Crystal record: AuNiSn (P-62m)

AuNiSn was derived from PdNiSn (P-62m; itself a constructed crystal) by replacing Pd by Au.

Method
Structure relaxed by r2SCAN in our DFT code. Relaxed separately: the hybrid HSE06 (our DFT code), PBEsol (our DFT code) and the machine-learned potential MACE-MPA-0.

Computing times, on virtual CPUs of a shared AMD EPYC server
Method | k-points | One run
r2SCAN (our DFT code) | 5×5×10 | 2.3 min on 1 CPU
r2SCAN (VASP) | 5×5×10 | not given
PBEsol (our DFT code) | 5×5×10 | 81 s on 1 CPU
r2SCAN+rVV10 (our DFT code) | 5×5×10 | 56 s on 1 CPU
TASK (VASP) | 5×5×10 | not given
HSE06 (our DFT code) | 5×5×10 | 66 s on 8 CPUs
MACE-MPA-0 | n/a | under 1 s on 1 CPU
PBEsol+DMFT (w2dynamics) | 12×6×6 | not given
One run is the wall time to compute the 9-atom cell from scratch, at fixed geometry with those k-points, plus any analysis of its bands, orbitals and charges, which differs between methods. DMFT's k-points and times are for primitive cells, which can have fewer atoms, and one run covers its bands and all the iterations of its loop.

The properties listed below are for a state with no moment on Ni. HSE06 tends to make a metal's bands too wide and its moments too large, so a GGA is often nearer to measurement. The density of states is a broadened average over interpolated bands, and can be 20% or more from the value at the Fermi level itself.

Structure
Hexagonal, P-62m (No. 189), with a = 7.395 Å, c = 3.203 Å
Ni 3f (0, 0.2984, 0)
Au 3g (0, 0.6308, 1/2)
Sn 1b (0, 0, 1/2), 2c (1/3, 2/3, 0)

Properties
Formation energy (eV/atom): r2SCAN gives 0.093, HSE06 gives 0.004, PBEsol gives −0.005, MACE-MPA-0 gives 0.010
Volume per atom (Å³): r2SCAN gives 16.85, HSE06 gives 16.70, PBEsol gives 16.47, MACE-MPA-0 gives 17.22
Bulk modulus (GPa): MACE-MPA-0 gives 110
Density of states at E_F (states/eV per atom): r2SCAN gives 0.55, HSE06 gives 0.40, PBEsol gives 0.53

It has no band gap in r2SCAN. It has none in HSE06 either. Dynamical mean-field theory (PBEsol+DMFT in w2dynamics; U = 8.5 eV and J = 0.93 eV on Ni d) describes the paramagnet at 600 K. Such results depend on U and J. The paramagnet is a Fermi liquid. It has a mass enhancement of 1.3 and no large unscreened d moment.

Stability
At 0 K, MACE-MPA-0 finds it unstable, with imaginary vibration in a supercell of 36 atoms (down to 35i cm⁻¹). In r2SCAN it is unstable against its elements.